Relaxed surfaces of SrBa2Os3Ir3B6 (I-4m2)

Miller indices refer to the conventional cell with roughly a = 4.0 Å, c = 33.0 Å. A slab's termination, or an adsorbate's site, needn't be the most stable one. Unless it was free, the lattice is the bulk crystal's, which may come from another functional.

A (001) slab (12 B, 4 Ba, 6 Ir, 6 Os and 2 Sr atoms), relaxed in r2SCAN with the first 12 atoms held:
30
Lattice="5.672 0 0 0 5.672 0 0 0 32.3167" pbc="T T F"
Sr 2.836 0 13.344
Sr 0 2.836 13.344
B 0 0 15.328
B 2.836 2.836 15.328
Ir 1.418 1.418 15.958
Os 4.254 1.418 15.967
Os 1.418 4.254 15.967
Ir 4.254 4.254 15.958
B 2.836 0 16.614
B 0 2.836 16.614
Ba 0 0 18.787
Ba 2.836 2.836 18.787
Ba 0 0 8.214
B 2.836 0 10.111
B 0 2.836 10.11
Os 1.423 1.423 10.721
Ir 4.245 1.426 10.734
Ir 1.427 4.246 10.734
Os 4.249 4.249 10.721
B 0 0 11.367
B 2.836 2.836 11.375
B 2.836 0 20.935
B 0 2.836 20.958
Os 1.424 1.412 21.602
Ir 4.245 1.409 21.602
Ir 1.427 4.263 21.602
Os 4.248 4.26 21.602
B 0 0 22.214
B 2.836 2.836 22.213
Ba 0 2.836 24.109

A (001) slab (6 B, 2 Ba, 3 Ir, 3 Os and 1 Sr atoms), relaxed in r2SCAN with the first 5 atoms held:
15
Lattice="4.0107 0 0 0 4.0107 0 0 0 30.1518" pbc="T T F"
Sr 2.005 2.005 13.344
B 0 0 15.328
Os 2.005 0 15.967
Ir 0 2.005 15.958
B 2.005 2.005 16.614
Ba 0 0 8.056
B 2.005 2.005 9.994
Ir 2.005 0 10.722
Os 0 2.005 10.731
B 0 0 11.359
Ba 0 0 18.796
B 2.005 2.005 20.959
Ir 2.005 0 21.6
Os 0 2.005 21.556
B 0 0 22.172
